Relaxed structures: Fm-3m Cu(110) on R-3 ZnSnF6(01-12)

9 cells of Cu(110) on 3 of ZnSnF6(01-12), with [1-10] along [20-2-1]; the film is strained by +3.7% and −2.1% in the plane and −0.9% along its normal. The learned potential PET-MAD placed the film on the substrate, for up to three pairs of terminations. DFT then relaxed up to 6 Å on each side of the interface, with the rest of the substrate held and the rest of the film rigid, and the same atoms of each slab alone.

The interface (Cu90F90Sn15Zn15), relaxed in r2SCAN+rVV10:
210
Lattice="5 5.4848 0 -10.0001 5.4848 0 0 0 44.8" pbc="T T F"
F -6.791 4.758 6.771
F -1.791 4.758 6.771
F 3.209 4.758 6.771
F -3.511 2.899 8.022
F 1.489 2.898 8.022
F -3.511 8.383 8.022
F -9.153 5.644 8.079
F -4.153 5.644 8.079
F 0.847 5.644 8.079
Sn -7.523 4.571 8.514
Sn -2.523 4.571 8.514
Sn 2.477 4.571 8.514
Zn 0.012 1.805 8.715
Zn -4.989 7.29 8.715
Zn 0.011 7.29 8.715
F -5.963 3.456 9.096
F -0.963 3.456 9.096
F -6.631 6.273 9.108
F -1.631 6.272 9.108
F 3.369 6.272 9.108
F -5.963 8.941 9.096
F -3.174 4.374 10.387
F 1.826 4.374 10.387
F -3.174 9.859 10.387
F 0.788 1.616 10.53
F -4.212 7.101 10.53
F 0.788 7.101 10.53
F -1.593 2.421 11.768
F -5.874 5.192 11.763
F -0.874 5.192 11.763
F 4.126 5.192 11.763
F -6.593 7.906 11.768
F -1.593 7.906 11.768
Sn 0 1.39 12.319
Zn -7.5 4.132 12.319
Zn -2.5 4.132 12.319
Zn 2.5 4.132 12.319
Sn -5 6.875 12.319
Sn 0 6.875 12.319
F -4.13 3.082 12.866
F 0.87 3.082 12.866
F -8.391 5.856 12.861
F -3.391 5.856 12.861
F 1.609 5.856 12.861
F -4.13 8.567 12.866
F -0.739 1.165 14.142
F -5.739 6.649 14.142
F -0.739 6.649 14.142
F -6.761 3.894 14.179
F -1.761 3.894 14.179
F 3.239 3.894 14.179
F -3.37 1.977 15.454
F 1.63 1.977 15.454
F -4.109 4.687 15.46
F 0.891 4.687 15.46
F -3.37 7.462 15.454
F -4.109 10.172 15.46
Zn 0 0.927 16.001
Sn -2.5 3.669 16.001
Sn 2.5 3.669 16.001
Zn -5 6.411 16.001
Zn 0 6.411 16.001
Sn -2.5 9.154 16.001
F -0.891 2.651 16.543
F -6.63 5.361 16.548
F -1.63 5.361 16.548
F 3.37 5.361 16.548
F -5.891 8.136 16.543
F -0.891 8.136 16.543
F -3.239 3.444 17.824
F 1.761 3.444 17.824
F -3.239 8.928 17.824
F -9.261 6.173 17.86
F -4.261 6.173 17.86
F 0.739 6.173 17.86
F -1.609 1.482 19.142
F -5.87 4.256 19.136
F -0.87 4.256 19.136
F -6.609 6.966 19.142
F -1.609 6.966 19.142
F -5.87 9.741 19.136
Sn -0.001 0.461 19.671
Zn -2.494 3.201 19.698
Zn 2.505 3.201 19.695
Sn -5 5.945 19.672
Sn 0 5.946 19.67
Zn -2.496 8.688 19.692
F -8.412 4.91 20.235
F -3.415 4.904 20.24
F 1.587 4.907 20.238
F 0.887 2.13 20.254
F -4.112 7.614 20.25
F 0.892 7.609 20.259
F -5.773 5.707 21.483
F -0.761 5.716 21.487
F 4.227 5.72 21.484
F -1.745 2.949 21.584
F -6.729 8.431 21.572
F -1.724 8.427 21.561
F 0.983 3.776 22.901
F -8.33 6.448 22.889
F -3.341 6.431 22.858
F -4.03 9.253 22.856
F -4.034 3.756 22.952
F 1.678 6.449 22.968
Zn -5.015 5.422 23.291
Zn 0.005 5.442 23.291
Zn -4.994 10.915 23.281
Sn -2.409 2.685 23.438
Sn -2.446 8.145 23.386
Sn -7.424 8.159 23.411
F -0.818 1.595 23.997
F -5.849 7.061 23.996
F -0.856 7.082 23.992
F -6.5 4.312 24.051
F -1.455 4.347 24.053
F 3.548 4.317 24.061
F -3.35 7.929 25.109
F 1.732 2.472 25.172
F -3.168 2.561 25.259
Cu 0.436 1.133 27.095
Cu 2.124 2.981 27.11
Cu -2.313 3.593 27.098
Cu -6.74 4.215 27.098
Cu 3.799 4.805 27.083
Cu -0.655 5.404 27.09
Cu -5.1 6.02 27.107
Cu 0.989 7.22 27.073
Cu -3.426 7.854 27.105
Cu -1.765 1.446 28.217
Cu -0.106 3.279 28.215
Cu -4.541 3.89 28.212
Cu 1.568 5.11 28.195
Cu -2.874 5.714 28.207
Cu -7.32 6.326 28.217
Cu -1.202 7.546 28.207
Cu -5.653 8.158 28.215
Cu -3.982 9.99 28.199
Cu 0.464 1.152 29.491
Cu 2.126 2.981 29.481
Cu -2.321 3.584 29.486
Cu -6.767 4.191 29.493
Cu 3.792 4.804 29.489
Cu -0.652 5.414 29.496
Cu -5.095 6.025 29.501
Cu 1.018 7.241 29.472
Cu -3.429 7.85 29.475
Cu -1.762 1.453 30.728
Cu -0.095 3.283 30.73
Cu -4.539 3.889 30.727
Cu 1.571 5.111 30.723
Cu -2.873 5.718 30.728
Cu -7.317 6.329 30.73
Cu -1.205 7.546 30.727
Cu -5.65 8.158 30.731
Cu -3.986 9.985 30.724
Cu 0.461 1.148 31.963
Cu 2.127 2.977 31.957
Cu -2.317 3.586 31.96
Cu -6.762 4.194 31.963
Cu 3.793 4.805 31.963
Cu -0.65 5.414 31.966
Cu -5.093 6.023 31.967
Cu 1.017 7.242 31.956
Cu -3.428 7.852 31.955
Cu -1.761 1.453 33.217
Cu -0.094 3.281 33.217
Cu -4.539 3.891 33.217
Cu 1.572 5.11 33.217
Cu -2.872 5.719 33.217
Cu -7.316 6.329 33.217
Cu -1.205 7.547 33.217
Cu -5.65 8.157 33.217
Cu -3.983 9.985 33.217
Cu 0.462 1.149 34.444
Cu 2.129 2.978 34.444
Cu -2.316 3.587 34.444
Cu -6.76 4.196 34.444
Cu 3.796 4.806 34.444
Cu -0.649 5.415 34.444
Cu -5.093 6.025 34.444
Cu 1.018 7.243 34.444
Cu -3.427 7.853 34.444
Cu -1.756 1.458 35.661
Cu -0.09 3.286 35.661
Cu -4.534 3.896 35.661
Cu 1.577 5.114 35.661
Cu -2.868 5.724 35.661
Cu -7.312 6.333 35.661
Cu -1.201 7.552 35.661
Cu -5.645 8.162 35.661
Cu -3.979 9.99 35.661
Cu 0.464 1.151 36.959
Cu 2.13 2.979 36.959
Cu -2.314 3.589 36.959
Cu -6.759 4.198 36.959
Cu 3.797 4.808 36.959
Cu -0.648 5.417 36.959
Cu -5.092 6.026 36.959
Cu 1.019 7.245 36.959
Cu -3.425 7.855 36.959
Cu -1.76 1.455 38.063
Cu -0.093 3.283 38.063
Cu -4.538 3.892 38.063
Cu 1.573 5.111 38.063
Cu -2.871 5.721 38.063
Cu -7.316 6.33 38.063
Cu -1.205 7.549 38.063
Cu -5.649 8.158 38.063
Cu -3.983 9.986 38.063

The strained slab of Fm-3m Cu(110) alone (Cu90), relaxed in r2SCAN+rVV10:
90
Lattice="5 5.4848 0 -10.0001 5.4848 0 0 0 24" pbc="T T F"
Cu 0.465 1.145 6.509
Cu 2.132 2.973 6.508
Cu -2.312 3.583 6.509
Cu -6.756 4.193 6.509
Cu 3.799 4.801 6.509
Cu -0.645 5.412 6.509
Cu -5.09 6.021 6.509
Cu 1.022 7.24 6.509
Cu -3.423 7.849 6.509
Cu -1.757 1.45 7.603
Cu -0.09 3.278 7.603
Cu -4.534 3.888 7.602
Cu 1.577 5.106 7.602
Cu -2.868 5.716 7.603
Cu -7.312 6.325 7.603
Cu -1.201 7.544 7.603
Cu -5.645 8.153 7.603
Cu -3.979 9.982 7.603
Cu 0.465 1.145 8.903
Cu 2.132 2.973 8.902
Cu -2.314 3.582 8.902
Cu -6.758 4.191 8.902
Cu 3.799 4.801 8.903
Cu -0.647 5.41 8.903
Cu -5.091 6.019 8.903
Cu 1.02 7.238 8.902
Cu -3.425 7.848 8.902
Cu -1.759 1.448 10.127
Cu -0.092 3.276 10.127
Cu -4.537 3.885 10.127
Cu 1.575 5.105 10.127
Cu -2.87 5.714 10.127
Cu -7.314 6.323 10.127
Cu -1.203 7.542 10.127
Cu -5.648 8.152 10.127
Cu -3.981 9.98 10.127
Cu 0.463 1.142 11.369
Cu 2.129 2.97 11.368
Cu -2.315 3.58 11.368
Cu -6.76 4.19 11.369
Cu 3.796 4.799 11.369
Cu -0.648 5.409 11.369
Cu -5.093 6.018 11.369
Cu 1.018 7.237 11.368
Cu -3.426 7.846 11.368
Cu -1.76 1.447 12.617
Cu -0.094 3.275 12.617
Cu -4.538 3.884 12.617
Cu 1.573 5.103 12.617
Cu -2.871 5.713 12.617
Cu -7.316 6.322 12.617
Cu -1.205 7.541 12.617
Cu -5.649 8.15 12.617
Cu -3.982 9.979 12.617
Cu 0.463 1.143 13.844
Cu 2.13 2.971 13.844
Cu -2.315 3.58 13.844
Cu -6.759 4.19 13.844
Cu 3.796 4.799 13.844
Cu -0.648 5.409 13.844
Cu -5.093 6.018 13.844
Cu 1.018 7.237 13.844
Cu -3.426 7.846 13.844
Cu -1.756 1.451 15.06
Cu -0.089 3.28 15.06
Cu -4.533 3.889 15.06
Cu 1.578 5.108 15.06
Cu -2.867 5.717 15.06
Cu -7.311 6.327 15.06
Cu -1.2 7.546 15.06
Cu -5.645 8.155 15.06
Cu -3.978 9.983 15.06
Cu 0.464 1.144 16.359
Cu 2.131 2.973 16.359
Cu -2.313 3.582 16.359
Cu -6.758 4.192 16.359
Cu 3.798 4.801 16.359
Cu -0.647 5.41 16.359
Cu -5.091 6.02 16.359
Cu 1.02 7.239 16.359
Cu -3.425 7.848 16.359
Cu -1.759 1.448 17.463
Cu -0.093 3.276 17.463
Cu -4.537 3.886 17.463
Cu 1.574 5.104 17.463
Cu -2.871 5.714 17.463
Cu -7.315 6.323 17.463
Cu -1.204 7.542 17.463
Cu -5.648 8.152 17.463
Cu -3.982 9.98 17.463
